Relaxed structures from a DFT study of interstitial H near the interface of amorphous SiO2 on amorphous InGaZnO4

They can include metastable forms and reference structures, such as a clean host or a free molecule. Learned potentials proposed many of the starting structures, and made any amorphous part.

A periodic cell (Ga20HIn20O150Si35Zn20, net moment 1 μB), relaxed in r2SCAN:
246
Lattice="11 0 0 0 11 0 0 0 26.3236" pbc="T T T"
O 7.594 9.961 0.148
Si 9.28 10.039 0.129
O 6.757 1.894 0.409
O 1.486 7.447 0.501
O 9.728 0.491 0.562
O 4.66 3.726 0.565
Zn 0.502 5.691 0.598
Ga 6.275 0.162 0.726
Zn 8.863 2.129 0.653
O 2.181 2.514 0.73
O 2.135 10.452 0.795
In 5.371 5.79 0.925
O 9.375 5.787 1.11
O 6.63 7.453 1.13
O 9.921 8.907 1.14
H 9.119 4.946 1.609
Zn 3.022 3.861 2.006
In 8.544 7.548 2.001
Ga 0.873 8.63 1.959
In 1.912 0.975 2.194
O 9.065 3.378 2.166
O 1.056 4.723 2.215
O 6.048 10.779 2.482
O 4.295 5.38 2.683
Zn 4.638 9.348 2.741
O 2.652 8.403 2.842
Ga 10.743 3.571 2.936
O 10.851 7.391 3.08
O 0.703 10.183 3.131
O 6.005 2.854 3.152
O 0.394 1.927 3.258
O 3.512 10.888 3.329
O 3.108 2.502 3.448
Zn 7.868 2.533 3.486
Zn 3.653 6.967 3.75
Ga 5.583 4.527 3.793
O 8.133 8.57 3.754
O 7.06 5.644 3.896
Zn 7.405 10.325 3.875
In 5.032 1.205 4.001
Zn 0.766 5.899 4.002
O 8.561 0.865 4.21
Ga 2.23 9.814 4.151
O 5.123 8.188 4.267
O 10.38 4.481 4.549
In 10.634 0.584 4.678
In 9.945 8.178 4.83
O 2.422 6.117 4.949
Zn 6.821 7.396 4.939
Ga 2.57 2.197 5.203
O 6.152 10.889 5.28
O 1.748 0.551 5.38
In 8.406 4.931 5.423
O 4.788 4.592 5.454
O 7.289 3.146 5.57
O 2.663 8.999 5.71
O 10.624 9.82 5.795
O 4.275 1.891 5.916
O 8.602 6.945 5.903
Zn 5.02 9.309 5.974
O 0.204 6.976 6.101
O 10.109 1.837 6.328
O 1.878 3.553 6.29
Ga 3.175 4.977 6.301
In 7.923 1.236 6.369
Zn 10.88 3.628 6.412
Ga 1.904 7.522 6.532
Ga 5.642 3.503 6.743
O 6.212 7.93 6.944
O 9.457 4.759 7.323
In 1.993 10.479 7.251
O 8.186 10.479 7.442
O 3.035 6.387 7.457
Ga 10.009 6.617 7.524
O 6.142 1.821 7.621
O 4.246 10.138 7.581
Ga 4.513 0.958 7.669
O 6.609 4.906 7.658
Zn 10.049 9.814 7.667
O 4.015 3.9 7.905
Ga 7.522 8.817 7.888
O 2.745 1.263 8.181
O 1.571 8.607 8.177
O 9.221 8.114 8.312
Zn 10.352 1.637 8.374
Ga 2.397 3.031 8.448
Zn 5.66 6.595 8.371
O 8.49 2.211 8.469
O 0.33 10.988 8.483
Ga 7.965 4.021 8.62
O 0.552 3.244 8.737
O 0.37 6.146 8.786
Ga 6.819 1.461 9.424
In 2.288 6.955 9.412
O 4.354 7.622 9.501
O 6.84 9.094 9.594
O 5.028 0.712 9.694
Ga 10.775 4.666 9.668
In 4.758 9.605 9.743
Zn 4.837 4.103 9.846
O 6.621 3.295 9.934
O 8.943 4.894 9.949
Zn 0.931 9.647 9.991
O 3.123 3.032 10.244
O 6.279 6.097 10.432
O 3.482 5.551 10.591
O 2.843 10.116 10.745
O 7.67 0.692 10.869
In 8.364 9.616 10.896
O 10.312 10.325 10.859
In 3.147 1.123 10.977
O 1.384 8.002 11.093
Ga 7.923 5.845 11.227
O 0.535 4.968 11.33
Ga 4.777 6.729 11.323
O 9.768 2.519 11.417
Zn 2.362 4.262 11.535
O 8.964 7.299 11.666
Ga 10.573 0.896 11.819
In 7.736 2.666 11.814
O 1.271 1.6 11.963
O 4.759 8.499 12.044
In 0.134 6.907 12.348
O 5.706 2.511 12.358
Zn 10.568 3.836 12.614
O 7.608 4.646 12.598
In 2.692 8.932 12.725
O 7.572 9.472 12.822
O 3.601 1.109 13.06
O 4.568 5.723 13.086
O 9.925 0.063 13.408
O 2.182 6.867 13.395
Si 5.105 1.535 13.542
O 2.453 4.168 13.466
Ga 5.754 9.198 13.523
O 10.233 5.501 13.647
Zn 8.508 7.898 13.551
O 5.929 0.132 13.657
Zn 7.908 0.212 13.685
O 10.403 8.395 13.696
O 1.368 10.168 13.758
In 5.952 4.22 13.9
Si 3.112 5.625 13.898
In 1.895 2.029 13.985
O 8.211 2.104 14.007
O 10.853 2.691 14.148
Si 10.832 9.892 14.139
O 6.638 7.755 14.4
O 4.073 9.216 14.508
O 5.096 2.53 14.791
Si 9.457 2.551 14.973
Si 9.752 5.456 15.188
O 8.648 6.651 15.412
O 9.082 4.03 15.538
O 6.349 5.299 15.544
O 3.413 5.651 15.49
Si 6.994 6.731 15.621
O 10.367 10.034 15.704
O 2.108 2.031 15.966
O 0.03 5.694 16.135
Si 4.046 9.697 16.072
O 9.711 1.555 16.218
O 5.371 10.601 16.27
O 2.735 10.525 16.501
O 7.892 10.761 16.465
Si 9.496 0.011 16.645
Si 3.587 5.121 17.014
O 6.645 7.41 17.045
Si 2.467 1.013 17.131
O 4.394 3.746 17.07
O 4.21 8.467 17.097
Si 6.507 0.189 17.23
O 6.316 1.788 17.386
O 2.088 4.952 17.636
Si 0.576 5.52 17.631
Si 4.965 2.527 17.93
Si 5.252 7.506 17.87
O 3.788 1.419 18.004
O 4.444 6.118 17.972
O 1.263 0.951 18.212
O 9.919 10.769 18.179
O 0.564 7.006 18.286
O 10.587 4.559 18.493
O 6.46 10.539 18.715
Si 10.916 0.719 19.038
O 10.069 2.078 19.292
O 5.724 8.08 19.322
O 5.364 3.085 19.411
O 2.603 8.124 19.601
Si 1.161 7.391 19.721
Si 10.341 3.588 19.758
Si 5.868 9.609 19.886
O 4.349 9.979 20.334
O 3.121 3.99 20.419
O 0.277 0.041 20.453
O 0.172 8.402 20.509
O 1.363 6.037 20.572
O 0.648 3.528 20.696
Si 4.704 3.846 20.654
O 9.115 4.133 20.702
O 5.249 5.364 20.855
Si 3.335 8.842 20.862
Si 1.786 4.576 21.085
O 6.743 9.77 21.229
Si 0.614 9.739 21.327
O 4.053 7.673 21.746
O 2.185 9.599 21.709
O 4.968 3.019 22.02
Si 5.017 6.415 22.058
Si 8.824 3.973 22.28
O 6.495 6.958 22.388
O 7.545 3.037 22.545
O 1.947 4.708 22.682
O 10.837 9.843 22.72
O 6.07 0.823 22.845
O 8.919 8.06 22.841
Si 6.757 10.358 22.756
Si 6.107 2.42 22.988
O 10.156 3.446 23.028
O 8.535 5.42 23.046
O 8.334 10.622 23.082
Si 7.854 6.92 23.208
O 4.393 5.584 23.335
Si 9.443 9.505 23.411
O 6.107 9.336 23.801
Si 2.941 5.068 23.888
O 5.782 2.86 24.516
Si 10.572 3.428 24.596
O 2.345 6.343 24.71
O 0.762 2.377 24.833
O 2.99 3.712 24.791
O 7.59 6.955 24.823
O 9.708 9.471 24.994
O 3 0.934 25.098
O 2.806 9.081 25.073
O 10.851 4.949 25.2
Si 2.279 2.38 25.437
O 9.153 3.125 25.355
In 8.652 5.24 25.485
In 6.136 8.473 25.638
Si 2.714 7.572 25.708
Si 3.158 10.482 25.872
Si 5.962 3.196 26.088
O 4.264 7.281 26.202
O 6.884 4.547 26.291
O 4.771 10.31 26.309

A periodic cell (Ga20HIn20O150Si35Zn20, net moment 1 μB), relaxed in r2SCAN:
246
Lattice="11 0 0 0 11 0 0 0 26.3236" pbc="T T T"
O 6.911 4.54 0.018
O 4.751 10.313 0.008
O 7.601 9.977 0.146
Si 9.29 10.04 0.132
O 6.741 1.893 0.396
Zn 8.798 2.069 0.51
O 1.503 7.465 0.501
O 9.745 0.498 0.552
O 4.656 3.751 0.555
Zn 0.406 5.771 0.634
Ga 6.263 0.155 0.726
O 2.187 2.518 0.726
O 2.108 10.445 0.793
In 5.387 5.809 0.928
O 9.438 5.819 1.104
O 6.641 7.469 1.134
O 9.951 8.943 1.157
H 8.81 4.259 1.859
Ga 0.899 8.671 1.929
Zn 3.022 3.876 1.988
In 8.606 7.495 1.961
In 1.902 0.988 2.188
O 9.041 3.342 2.159
O 1.088 4.749 2.215
O 6.056 10.78 2.485
O 4.3 5.392 2.679
Zn 4.639 9.347 2.717
O 2.692 8.426 2.828
Ga 10.802 3.615 2.934
O 5.985 2.851 3.139
O 10.915 7.429 3.085
O 0.726 10.206 3.135
O 0.31 1.919 3.173
O 3.518 10.906 3.313
O 3.069 2.518 3.448
Zn 7.81 2.486 3.574
Zn 3.667 6.98 3.747
O 8.155 8.542 3.705
Ga 5.569 4.527 3.788
O 7.065 5.614 3.892
Zn 7.416 10.291 3.858
In 5.034 1.189 4.003
Zn 0.788 5.928 3.996
Ga 2.25 9.821 4.142
O 8.572 0.841 4.199
O 5.141 8.199 4.265
O 10.372 4.494 4.527
In 10.647 0.59 4.666
In 9.956 8.185 4.811
Zn 6.841 7.397 4.9
O 2.441 6.131 4.953
Ga 2.587 2.21 5.214
O 6.18 10.884 5.277
O 1.749 0.572 5.373
In 8.392 4.936 5.445
O 4.79 4.581 5.454
O 7.304 3.123 5.556
O 2.665 9.011 5.705
O 10.61 9.83 5.79
O 4.291 1.89 5.915
O 8.608 6.955 5.887
Zn 5.044 9.305 5.979
O 0.214 6.982 6.094
O 10.114 1.842 6.314
O 1.884 3.567 6.293
Ga 3.184 4.986 6.305
In 7.933 1.211 6.377
Zn 10.886 3.633 6.399
Ga 1.916 7.528 6.528
Ga 5.64 3.489 6.743
O 6.222 7.921 6.946
In 1.999 10.484 7.244
O 9.473 4.761 7.315
O 3.054 6.399 7.457
Ga 10.027 6.619 7.518
O 8.188 10.473 7.473
O 6.152 1.814 7.619
O 6.631 4.893 7.63
O 4.255 10.133 7.579
Ga 4.523 0.95 7.682
Zn 10.057 9.808 7.666
O 4.026 3.903 7.907
Ga 7.53 8.802 7.897
O 2.754 1.268 8.171
O 1.577 8.61 8.172
O 9.233 8.106 8.311
Zn 10.366 1.639 8.365
Zn 5.658 6.589 8.361
O 8.501 2.207 8.464
Ga 2.406 3.034 8.454
O 0.337 10.989 8.475
Ga 7.971 4.014 8.62
O 0.561 3.241 8.741
O 0.385 6.14 8.779
Ga 6.832 1.454 9.423
In 2.294 6.958 9.411
O 4.359 7.619 9.503
O 6.848 9.077 9.604
O 5.037 0.709 9.691
Ga 10.782 4.665 9.666
In 4.768 9.601 9.749
O 6.631 3.29 9.929
Zn 4.847 4.104 9.857
O 8.948 4.897 9.939
Zn 0.939 9.65 9.989
O 3.134 3.03 10.247
O 6.275 6.078 10.423
O 3.482 5.55 10.591
O 2.85 10.116 10.745
O 7.676 0.688 10.87
In 8.372 9.612 10.901
O 10.319 10.328 10.854
In 3.152 1.122 10.985
O 1.387 8.004 11.091
Ga 7.924 5.843 11.22
O 0.537 4.969 11.329
Ga 4.779 6.727 11.32
O 9.77 2.52 11.415
Zn 2.364 4.261 11.536
O 8.961 7.298 11.663
Ga 10.577 0.898 11.816
In 7.738 2.661 11.817
O 1.275 1.603 11.963
O 4.765 8.497 12.043
In 0.138 6.908 12.347
O 5.706 2.509 12.353
Zn 10.567 3.838 12.613
O 7.609 4.645 12.592
In 2.697 8.931 12.726
O 7.577 9.471 12.826
O 3.603 1.109 13.066
O 4.572 5.722 13.084
O 9.928 0.064 13.403
O 2.186 6.866 13.393
Si 5.109 1.536 13.542
O 2.457 4.168 13.467
Ga 5.758 9.198 13.524
O 10.231 5.502 13.644
Zn 8.51 7.893 13.552
O 5.932 0.133 13.655
Zn 7.912 0.21 13.69
O 10.405 8.395 13.69
O 1.37 10.167 13.757
In 5.957 4.223 13.9
Si 3.116 5.626 13.898
In 1.896 2.032 13.988
O 8.213 2.104 14.007
O 10.854 2.692 14.146
Si 10.833 9.892 14.136
O 6.639 7.754 14.402
O 4.077 9.215 14.508
O 5.103 2.532 14.789
Si 9.459 2.552 14.973
Si 9.754 5.457 15.187
O 8.651 6.652 15.412
O 9.083 4.031 15.536
O 6.354 5.299 15.545
O 3.418 5.653 15.489
Si 6.997 6.732 15.625
O 10.364 10.032 15.699
O 2.107 2.03 15.968
O 0.035 5.692 16.129
Si 4.049 9.697 16.073
O 9.712 1.553 16.215
O 5.373 10.603 16.269
O 2.737 10.525 16.498
O 7.892 10.762 16.468
Si 9.496 0.01 16.645
Si 3.591 5.125 17.015
O 6.65 7.412 17.048
Si 2.468 1.012 17.132
O 4.393 3.747 17.068
O 4.215 8.468 17.097
Si 6.507 0.19 17.233
O 6.316 1.791 17.385
O 2.091 4.959 17.634
Si 0.576 5.52 17.628
Si 4.965 2.529 17.929
Si 5.256 7.509 17.873
O 3.789 1.419 18.002
O 4.45 6.12 17.972
O 1.266 0.946 18.213
O 9.922 10.765 18.176
O 0.554 7.006 18.282
O 10.59 4.553 18.484
O 6.454 10.542 18.718
Si 10.916 0.717 19.038
O 10.069 2.076 19.287
O 5.726 8.085 19.326
O 5.363 3.086 19.41
O 2.591 8.125 19.596
Si 1.149 7.391 19.719
Si 10.342 3.586 19.753
Si 5.861 9.615 19.892
O 4.337 9.977 20.331
O 3.123 4.002 20.416
O 0.271 0.04 20.453
O 0.16 8.4 20.507
O 1.353 6.037 20.568
O 0.653 3.524 20.686
Si 4.706 3.851 20.652
O 9.118 4.134 20.693
O 5.257 5.367 20.849
Si 3.324 8.84 20.859
Si 1.784 4.578 21.081
O 6.728 9.787 21.238
Si 0.604 9.736 21.328
O 4.042 7.667 21.738
O 2.175 9.594 21.71
O 4.968 3.023 22.018
Si 5.014 6.417 22.053
Si 8.825 3.98 22.274
O 6.486 6.974 22.384
O 7.55 3.034 22.528
O 1.943 4.709 22.679
O 10.824 9.841 22.719
O 8.906 8.057 22.849
Si 6.744 10.367 22.769
O 6.066 0.836 22.867
Si 6.112 2.435 22.985
O 10.158 3.451 23.017
O 8.529 5.423 23.027
O 8.322 10.62 23.1
Si 7.845 6.909 23.205
O 4.391 5.578 23.325
Si 9.433 9.499 23.416
O 6.082 9.353 23.814
Si 2.939 5.069 23.884
O 5.799 2.9 24.511
Si 10.58 3.47 24.585
O 2.357 6.351 24.7
O 0.749 2.392 24.836
O 2.991 3.709 24.781
O 7.561 6.945 24.815
O 9.706 9.46 24.999
O 2.983 0.932 25.101
O 2.809 9.084 25.068
O 10.877 4.977 25.173
O 9.156 3.179 25.349
Si 2.268 2.386 25.432
In 8.69 5.305 25.566
In 6.145 8.469 25.637
Si 2.721 7.573 25.703
Si 3.142 10.482 25.873
Si 5.961 3.22 26.086
O 4.273 7.287 26.197

A periodic cell (Ga20HIn20O150Si35Zn20, charge -1), relaxed in r2SCAN:
246
Lattice="11 0 0 0 11 0 0 0 26.3236" pbc="T T T"
O 7.64 10.043 0.126
Si 9.328 10.119 0.113
O 4.75 10.333 0.093
O 6.755 1.944 0.373
O 9.796 0.575 0.495
O 1.532 7.479 0.523
O 4.646 3.672 0.556
Zn 0.403 5.801 0.624
Ga 6.302 0.214 0.725
Zn 8.827 2.152 0.68
O 2.124 2.54 0.748
O 2.081 10.453 0.829
In 5.479 5.762 0.943
O 9.486 6.041 1.024
O 6.601 7.616 1.176
O 9.98 9.046 1.178
In 8.58 7.612 1.92
Ga 0.912 8.73 1.913
Zn 3.01 3.897 1.983
H 6.643 4.952 2.087
In 1.885 1.033 2.217
O 9.025 3.251 2.245
O 1.017 4.758 2.228
O 6.111 10.807 2.484
O 4.169 5.41 2.666
Zn 4.683 9.376 2.657
O 2.693 8.465 2.816
Ga 10.665 3.644 2.92
O 10.96 7.495 3.107
O 6.027 2.823 3.242
O 0.741 10.263 3.163
O 3.547 10.918 3.291
O 0.437 2.043 3.358
O 3.125 2.515 3.435
Zn 7.878 2.514 3.577
Ga 5.651 4.603 3.615
Zn 3.665 6.997 3.69
O 8.184 8.552 3.745
Zn 0.818 5.928 3.921
Zn 7.429 10.307 3.876
In 5.039 1.206 4.004
Ga 2.289 9.841 4.124
O 7.022 5.723 4.201
O 5.12 8.248 4.231
O 8.594 0.817 4.285
O 10.356 4.572 4.561
In 10.678 0.615 4.686
In 10.004 8.197 4.83
O 2.436 6.184 4.964
Zn 6.827 7.489 4.953
Ga 2.586 2.237 5.179
O 6.168 10.891 5.28
O 1.791 0.582 5.4
O 4.794 4.535 5.351
In 8.4 4.999 5.538
O 7.38 3.132 5.612
O 2.705 9.048 5.699
O 10.623 9.857 5.822
O 4.281 1.895 5.934
Zn 5.008 9.364 5.932
O 8.688 7.043 6.025
O 0.272 7.036 6.143
Ga 3.237 4.987 6.23
O 10.171 1.87 6.343
O 1.909 3.595 6.284
Zn 10.902 3.675 6.328
In 7.969 1.22 6.391
Ga 1.999 7.533 6.492
Ga 5.678 3.489 6.648
O 6.207 7.971 6.902
In 2.017 10.506 7.245
O 9.514 4.786 7.369
O 3.243 6.437 7.405
Ga 10.053 6.686 7.531
O 8.164 10.469 7.497
O 6.171 1.825 7.613
O 6.613 4.911 7.612
O 4.262 10.156 7.581
Ga 4.538 0.977 7.671
Zn 10.042 9.85 7.683
O 4.059 3.937 7.892
Ga 7.543 8.765 7.901
Zn 5.368 6.582 8.076
O 2.778 1.285 8.234
O 1.65 8.614 8.165
Zn 10.423 1.684 8.355
Ga 2.457 3.073 8.45
O 9.261 8.152 8.412
O 8.534 2.212 8.462
O 0.361 10.997 8.486
Ga 7.969 4.025 8.608
O 0.617 3.26 8.776
O 0.426 6.16 8.777
Ga 6.872 1.437 9.399
In 2.308 6.987 9.401
O 4.39 7.616 9.491
Ga 10.782 4.686 9.639
O 6.848 9.041 9.603
O 5.077 0.7 9.691
In 4.786 9.602 9.721
Zn 4.921 4.169 9.841
O 6.673 3.267 9.921
O 8.948 4.897 9.945
Zn 0.963 9.661 9.977
O 3.207 3.068 10.25
O 6.218 5.937 10.516
O 3.424 5.601 10.593
O 2.872 10.119 10.729
O 10.33 10.302 10.846
O 7.706 0.659 10.858
In 3.181 1.135 10.924
In 8.395 9.563 10.865
O 1.384 8.021 11.095
Ga 7.904 5.806 11.235
O 0.521 4.971 11.32
Ga 4.766 6.723 11.315
O 9.783 2.506 11.404
Zn 2.355 4.264 11.51
O 8.946 7.269 11.662
Ga 10.585 0.882 11.788
In 7.752 2.645 11.793
O 1.289 1.579 11.919
O 4.752 8.482 12.043
O 5.726 2.489 12.34
In 0.141 6.898 12.338
Zn 10.56 3.835 12.604
O 7.657 4.607 12.625
In 2.692 8.935 12.712
O 7.571 9.445 12.791
O 3.612 1.094 13.024
O 4.55 5.697 13.088
O 9.934 0.053 13.382
O 2.429 4.156 13.447
O 2.175 6.86 13.389
Si 5.112 1.516 13.52
Zn 8.505 7.879 13.542
Ga 5.754 9.184 13.511
O 5.933 0.111 13.646
Zn 7.914 0.194 13.603
O 10.252 5.495 13.654
O 10.398 8.386 13.679
O 1.367 10.158 13.763
In 1.898 2.009 13.942
In 5.953 4.201 13.872
Si 3.093 5.608 13.889
O 8.212 2.069 13.988
O 10.852 2.668 14.127
Si 10.826 9.883 14.128
O 6.636 7.746 14.393
O 4.072 9.214 14.502
O 5.099 2.511 14.768
Si 9.456 2.523 14.95
Si 9.743 5.432 15.185
O 8.635 6.625 15.402
O 9.07 4.002 15.511
O 6.331 5.282 15.521
O 3.371 5.633 15.486
Si 6.981 6.71 15.608
O 10.34 10.018 15.688
O 2.13 2.011 15.921
Si 4.041 9.682 16.069
O 9.705 1.535 16.203
O 0 5.66 16.159
O 5.367 10.581 16.284
O 2.729 10.509 16.502
O 7.885 10.743 16.512
Si 9.488 10.997 16.648
O 4.373 3.725 17.036
Si 3.555 5.095 17.004
O 6.624 7.381 17.033
Si 2.465 1.009 17.105
O 4.192 8.439 17.079
Si 6.494 0.171 17.257
O 6.301 1.773 17.405
O 2.062 4.913 17.637
Si 0.553 5.493 17.653
Si 4.947 2.525 17.923
Si 5.228 7.476 17.856
O 3.775 1.412 17.995
O 4.418 6.09 17.959
O 1.249 0.983 18.171
O 9.94 10.76 18.175
O 0.565 6.99 18.283
O 10.562 4.554 18.535
O 6.433 10.52 18.741
Si 10.927 0.726 19.029
O 10.063 2.069 19.302
O 5.703 8.046 19.304
O 5.325 3.121 19.39
O 2.596 8.075 19.627
Si 1.131 7.385 19.729
Si 10.32 3.574 19.802
Si 5.857 9.56 19.899
O 0.333 0.056 20.433
O 3.106 4.094 20.409
O 4.341 9.933 20.357
O 0.147 8.432 20.47
Si 4.683 3.877 20.648
O 1.264 6.043 20.608
O 0.646 3.514 20.715
O 9.085 4.088 20.742
O 5.298 5.363 20.885
Si 3.327 8.797 20.89
Si 1.753 4.597 21.11
O 6.748 9.658 21.234
Si 0.609 9.744 21.317
O 2.17 9.557 21.724
O 4.05 7.635 21.771
O 4.902 2.998 21.982
Si 5.031 6.391 22.108
Si 8.777 3.965 22.332
O 6.481 6.963 22.488
O 6.062 0.792 22.64
O 7.464 3.07 22.595
O 1.922 4.718 22.702
O 10.805 9.865 22.688
Si 6.737 10.328 22.733
Si 6.036 2.367 22.941
O 8.917 8.055 22.858
O 10.105 3.404 23.057
O 8.538 5.426 23.055
O 8.303 10.601 23.092
O 4.378 5.534 23.343
Si 7.87 6.905 23.274
Si 9.434 9.502 23.418
O 6.039 9.403 23.837
Si 2.917 5.067 23.914
O 5.606 2.606 24.479
Si 10.553 3.443 24.625
O 2.362 6.37 24.712
O 0.735 2.363 24.829
O 2.951 3.713 24.81
O 7.634 7.009 24.879
O 9.742 9.496 24.993
O 2.85 9.085 25.12
O 2.971 0.932 25.155
O 10.88 4.945 25.197
O 9.147 3.159 25.407
Si 2.237 2.384 25.458
In 6.165 8.495 25.648
In 8.652 5.248 25.675
Si 2.762 7.564 25.74
O 6.716 4.573 25.831
Si 3.146 10.487 25.93
Si 5.883 3.174 25.976
O 4.31 7.247 26.211

A periodic cell (Ga20HIn20O150Si35Zn20, charge -1), relaxed in r2SCAN:
246
Lattice="11 0 0 0 11 0 0 0 26.3236" pbc="T T T"
O 6.915 4.56 0.039
Si 9.343 10.059 0.034
O 4.797 10.337 0.013
O 9.854 0.537 0.17
O 7.655 9.992 0.162
O 6.777 1.901 0.401
Zn 8.959 2.119 0.45
Zn 0.509 5.816 0.527
O 1.596 7.523 0.51
O 4.678 3.755 0.576
Ga 6.31 0.172 0.737
O 2.184 2.495 0.699
O 2.162 10.449 0.804
In 5.468 5.813 1.005
O 9.618 6.105 0.957
O 6.727 7.473 1.134
O 10.035 9.107 1.168
O 9.231 3.27 1.922
Zn 3.034 3.902 1.941
In 8.709 7.62 1.918
Ga 0.973 8.781 1.891
O 1.165 4.775 2.09
In 1.937 1.033 2.204
O 6.061 10.782 2.489
O 4.322 5.411 2.704
Zn 4.616 9.421 2.745
Ga 10.765 3.679 2.833
O 2.74 8.497 2.856
O 10.995 7.548 3.053
O 0.767 10.309 3.103
O 6.099 2.857 3.194
O 0.495 2.066 3.344
Zn 8.01 2.549 3.282
O 3.191 2.581 3.434
O 3.527 10.978 3.366
O 8.18 8.541 3.697
Zn 0.945 5.997 3.777
Zn 3.729 7.023 3.766
Ga 5.547 4.485 3.854
O 6.969 5.645 3.894
Zn 7.401 10.277 3.889
In 5.079 1.254 4.034
O 8.53 0.822 4.17
Ga 2.238 9.898 4.181
O 5.174 8.254 4.271
H 8.94 3.283 4.407
O 10.634 4.697 4.422
In 10.601 0.642 4.633
In 9.975 8.136 4.801
Zn 6.847 7.372 4.907
O 2.448 6.233 4.952
Ga 2.539 2.233 5.144
In 8.423 4.817 5.245
O 6.154 10.908 5.294
O 1.722 0.584 5.39
O 4.706 4.603 5.486
O 2.655 9.05 5.727
O 10.604 9.842 5.712
O 7.07 3.213 5.841
O 8.611 6.845 5.805
O 4.214 1.877 5.927
Zn 5.025 9.329 5.986
Zn 10.85 3.681 6.191
O 0.192 7.048 6.151
In 7.851 1.306 6.341
O 10.082 1.885 6.296
O 1.842 3.567 6.26
Ga 3.093 5.005 6.284
Ga 1.895 7.561 6.528
Ga 5.544 3.556 6.852
O 6.212 7.946 6.928
O 9.411 4.735 7.265
In 1.948 10.51 7.253
O 8.166 10.514 7.38
O 2.981 6.395 7.468
Ga 9.948 6.588 7.47
Ga 4.453 0.952 7.636
Zn 10.018 9.831 7.575
O 4.234 10.134 7.604
O 6.054 1.782 7.729
O 6.465 4.952 7.843
O 3.931 3.91 7.936
Ga 7.499 8.868 7.856
O 2.72 1.249 8.242
O 9.183 8.124 8.229
O 1.579 8.644 8.207
Zn 10.32 1.685 8.304
O 0.264 0.002 8.446
Zn 5.641 6.655 8.404
O 8.444 2.214 8.465
Ga 2.358 3.019 8.496
Ga 7.934 4.026 8.57
O 0.538 3.229 8.796
O 0.309 6.158 8.783
In 2.245 6.949 9.41
Ga 6.759 1.454 9.468
O 4.322 7.633 9.516
O 6.824 9.119 9.568
Ga 10.742 4.668 9.658
O 4.991 0.678 9.834
Zn 4.834 4.13 9.84
In 4.72 9.61 9.759
O 8.907 4.883 9.931
O 6.601 3.288 9.979
Zn 0.909 9.644 9.963
O 3.122 3.034 10.279
O 6.26 6.136 10.494
O 3.454 5.566 10.603
O 2.787 10.112 10.775
O 7.671 0.696 10.894
In 8.352 9.62 10.865
O 10.305 10.314 10.857
In 3.151 1.118 11.003
O 1.358 7.989 11.095
Ga 7.911 5.841 11.224
O 0.512 4.968 11.326
Ga 4.744 6.735 11.348
O 9.763 2.517 11.431
Zn 2.341 4.265 11.542
O 8.961 7.294 11.654
Ga 10.568 0.892 11.805
In 7.731 2.694 11.801
O 1.264 1.593 11.982
O 4.728 8.504 12.06
In 0.111 6.898 12.341
O 5.713 2.515 12.404
Zn 10.57 3.827 12.62
O 7.61 4.658 12.616
In 2.661 8.934 12.718
O 7.542 9.465 12.784
O 3.595 1.111 13.096
O 4.548 5.72 13.103
O 9.911 0.059 13.396
O 2.164 6.868 13.409
O 2.429 4.17 13.48
Zn 8.488 7.905 13.527
Ga 5.738 9.202 13.526
Zn 7.896 0.228 13.595
Si 5.1 1.537 13.577
O 10.217 5.493 13.646
O 5.923 0.131 13.682
O 10.38 8.39 13.692
O 1.35 10.158 13.776
In 5.945 4.218 13.906
Si 3.092 5.626 13.91
In 1.883 2.028 13.998
O 8.202 2.103 14.008
Si 10.809 9.887 14.136
O 10.844 2.688 14.165
O 6.647 7.772 14.411
O 4.066 9.213 14.52
O 5.085 2.532 14.825
Si 9.443 2.543 14.979
Si 9.744 5.447 15.189
O 8.647 6.643 15.43
O 9.072 4.024 15.547
O 6.335 5.312 15.545
O 3.402 5.65 15.503
Si 6.996 6.737 15.628
O 10.34 10.025 15.698
O 2.088 2.025 15.984
O 0.039 5.68 16.118
Si 4.043 9.693 16.081
O 9.691 1.543 16.224
O 5.363 10.6 16.291
O 2.73 10.519 16.506
O 7.881 10.742 16.511
Si 9.483 -0.001 16.653
Si 3.588 5.124 17.025
Si 2.466 1.005 17.14
O 4.395 3.75 17.088
O 6.645 7.413 17.054
O 4.207 8.464 17.107
Si 6.498 0.186 17.254
O 6.316 1.789 17.396
O 2.09 4.951 17.646
Si 0.573 5.505 17.617
Si 4.964 2.524 17.939
Si 5.253 7.509 17.881
O 3.789 1.415 18.004
O 4.446 6.121 17.982
O 1.279 0.924 18.237
O 9.936 10.742 18.177
O 0.543 6.99 18.276
O 10.582 4.532 18.456
O 6.435 10.553 18.746
Si 10.921 0.694 19.045
O 10.077 2.054 19.275
O 5.724 8.087 19.332
O 5.357 3.067 19.425
O 2.58 8.12 19.584
Si 10.344 3.569 19.731
Si 1.143 7.378 19.71
Si 5.848 9.613 19.911
O 4.32 9.967 20.341
O 0.262 0.022 20.467
O 3.132 3.989 20.459
O 0.15 8.386 20.494
O 9.105 4.104 20.646
O 1.36 6.03 20.562
O 0.664 3.523 20.652
Si 4.716 3.831 20.676
O 5.274 5.348 20.848
Si 3.313 8.819 20.857
Si 1.78 4.573 21.094
Si 0.593 9.71 21.332
O 6.708 9.785 21.26
O 4.029 7.64 21.722
O 2.163 9.565 21.713
O 4.991 3 22.035
Si 5.011 6.397 22.051
Si 8.831 3.95 22.235
O 6.465 6.967 22.402
O 7.575 2.979 22.498
O 1.918 4.725 22.693
O 10.816 9.792 22.723
O 8.885 8.004 22.775
Si 6.748 10.351 22.797
O 6.078 0.821 22.918
O 10.203 3.45 22.927
Si 6.14 2.423 23.01
O 8.514 5.387 22.952
O 8.333 10.572 23.11
Si 7.844 6.851 23.192
O 4.38 5.552 23.307
Si 9.418 9.415 23.391
O 6.087 9.333 23.838
Si 2.937 5.057 23.895
O 5.835 2.923 24.524
Si 10.589 3.474 24.506
O 2.405 6.344 24.741
O 0.752 2.385 24.78
O 2.999 3.688 24.773
O 7.589 6.891 24.8
O 9.657 9.268 24.972
O 2.992 0.919 25.082
O 10.917 4.956 25.123
O 2.891 9.085 25.064
O 9.126 3.203 25.199
Si 2.256 2.365 25.407
In 6.226 8.446 25.649
In 8.731 5.269 25.669
Si 2.808 7.583 25.718
Si 3.194 10.486 25.876
Si 5.99 3.224 26.111
O 4.355 7.277 26.212
